Relaxed structures: LaAl0.5Sc0.5O3/Ba0.5Sr0.5Ti0.25Ge0.75O3 on LaGaO3(001)

Each layer is strained to the substrate's lattice, and an alloy is one ordered cell. In a superlattice, the layers' middles were held while the interfaces relaxed.

Bulk LaAl0.5Sc0.5O3, strained in its (001) plane, started from a⁻a⁻c⁺ tilts (LaAl0.5Sc0.5O3), relaxed in r2SCAN:
{"group": "P2_1/c", "cell": {"a": 5.509, "b": 5.509, "c": 9.602, "beta": 124.67}, "sites": [["Al", "2a", 0, 0, 0], ["La", "4e", 0.2425, 0.5221, 0.2491], ["O", "4e", 0.1723, 0.7314, 0.9615], ["O", "4e", 0.2274, 0.2123, 0.9616], ["O", "4e", 0.3116, 0.5107, 0.7399], ["Sc", "2d", 0.5, 0, 0.5]]}

Bulk LaAl0.5Sc0.5O3, strained in its (001) plane, started from a⁻a⁻c⁻ tilts (LaAl0.5Sc0.5O3), relaxed in r2SCAN:
{"group": "P-1", "cell": {"a": 5.509, "b": 5.509, "c": 5.518, "alpha": 119.46, "beta": 119.83, "gamma": 90.0}, "sites": [["Al", "1a", 0, 0, 0], ["La", "2i", 0.2553, 0.7577, 0.5065], ["O", "2i", 0.1616, 0.6829, 0.9262], ["O", "2i", 0.2775, 0.1909, 0.9899], ["O", "2i", 0.282, 0.202, 0.4798], ["Sc", "1e", 0.5, 0.5, 0]]}

Bulk Ba0.5Sr0.5Ti0.25Ge0.75O3, strained in its (001) plane, started from a⁻a⁻c⁻ tilts (Ba0.5Sr0.5Ti0.25Ge0.75O3), relaxed in r2SCAN:
{"group": "Pmmm", "cell": {"a": 5.509, "b": 5.509, "c": 7.731}, "sites": [["Ba", "2s", 0.5, 0, 0.2526], ["Ge", "1c", 0, 0, 0.5], ["Ge", "1f", 0.5, 0.5, 0], ["Ge", "1h", 0.5, 0.5, 0.5], ["O", "2q", 0, 0, 0.2557], ["O", "2t", 0.5, 0.5, 0.2527], ["O", "4y", 0.2498, 0.2587, 0], ["O", "4z", 0.244, 0.2565, 0.5], ["Sr", "2r", 0, 0.5, 0.254], ["Ti", "1a", 0, 0, 0]]}

A superlattice of the two layers (6 Al, 5 Ba, 8 Ge, 13 La, 72 O, 7 Sc, 6 Sr and 3 Ti atoms), relaxed in r2SCAN:
120
Lattice="5.509 0 0 0 5.509 0 0.1494 -0.0001 46.9255" pbc="T T T"
O 4.449 3.928 0.093
O 0.066 0.034 1.994
Ba 2.753 5.499 1.988
O 2.661 2.749 2.063
Sr 5.495 2.736 2.072
O 1.338 1.392 3.942
O 4.167 1.409 3.878
Ge 2.73 2.75 3.903
O 1.315 4.095 3.93
O 4.158 4.112 3.864
Ge 5.511 5.508 3.893
O 2.774 2.758 5.79
Sr 5.497 2.754 5.797
Ba 2.754 5.507 5.797
O 5.49 5.506 5.788
Ti 5.509 0 7.731
O 1.376 1.425 7.731
O 4.133 1.425 7.731
Ge 2.754 2.754 7.731
O 1.376 4.084 7.731
O 4.133 4.084 7.731
Ba 2.754 0 9.684
O 5.509 0 9.708
O 2.754 2.754 9.685
Sr 5.509 2.754 9.695
Ge 5.509 0 11.597
O 1.344 1.413 11.597
O 4.165 1.413 11.597
Ge 2.754 2.754 11.597
O 1.344 4.096 11.597
O 4.165 4.096 11.597
Ba 2.754 0 13.509
O 5.509 0 13.486
O 2.754 2.754 13.509
Sr 5.509 2.754 13.498
Ti 5.518 0 15.477
O 1.369 1.429 15.453
O 4.124 1.431 15.492
Ge 2.749 2.755 15.457
O 1.372 4.084 15.451
O 4.126 4.078 15.491
Ba 2.752 0.003 17.422
O 2.657 2.757 17.437
Sr 5.515 2.759 17.429
O 5.559 5.503 17.447
O 4.177 1.408 19.256
Ge 2.794 2.761 19.324
O 4.134 4.141 19.28
Ge 5.493 0.006 19.371
O 1.404 1.342 19.477
O 1.382 4.132 19.472
O 2.925 2.726 21.144
O 5.297 5.499 21.208
La 2.758 0.031 21.301
Sr 5.536 2.783 21.274
O 1.214 1.437 23.041
O 1.537 4.363 22.998
Sc 2.755 2.729 23.226
Al 5.572 5.489 23.239
O 4.067 1.13 23.411
O 4.382 4.026 23.431
O 0.371 0.024 25.132
La 5.511 2.632 25.161
La 2.809 5.382 25.178
O 2.424 2.818 25.272
O 3.932 1.253 26.868
O 4.28 3.894 26.878
Al 2.801 2.752 27.172
Sc 5.539 5.505 27.173
O 1.311 1.603 27.455
O 1.655 4.25 27.466
La 2.763 0.125 29.139
O 3.191 2.686 29.072
La 5.594 2.878 29.15
O 5.163 5.448 29.233
O 1.217 1.479 30.828
O 1.52 4.339 30.828
Al 5.566 0 31.132
Sc 2.812 2.754 31.132
O 4.104 1.169 31.435
O 4.407 4.029 31.436
O 0.463 0.059 33.026
La 5.541 2.633 33.099
La 2.86 5.387 33.113
O 2.429 2.813 33.186
O 3.994 1.275 34.776
O 4.297 3.924 34.777
Sc 5.589 0 35.08
Al 2.835 2.754 35.08
O 1.373 1.585 35.384
O 1.676 4.234 35.384
La 2.81 0.122 37.047
O 3.241 2.695 36.975
La 0.129 2.876 37.061
O 5.206 5.45 37.134
O 1.275 1.475 38.707
O 1.561 4.334 38.717
Al 5.614 0.005 39.005
Sc 2.862 2.757 39.01
O 4.163 1.184 39.311
O 4.446 4.043 39.318
O 0.513 0.068 40.878
La 5.597 2.642 40.963
La 2.911 5.394 40.973
O 2.484 2.806 41.05
O 4.347 3.932 42.633
O 4.048 1.282 42.652
Sc 0.144 0 42.9
Al 2.878 2.767 42.932
O 1.422 1.587 43.227
O 1.725 4.243 43.198
O 3.25 2.729 44.815
La 2.871 0.15 44.862
La 0.156 2.872 44.916
O 5.321 5.437 44.939
O 1.322 1.518 46.635
O 1.685 4.377 46.581
Ti 5.613 0.012 46.913
O 4.144 1.151 46.906
Sc 2.925 2.791 46.903
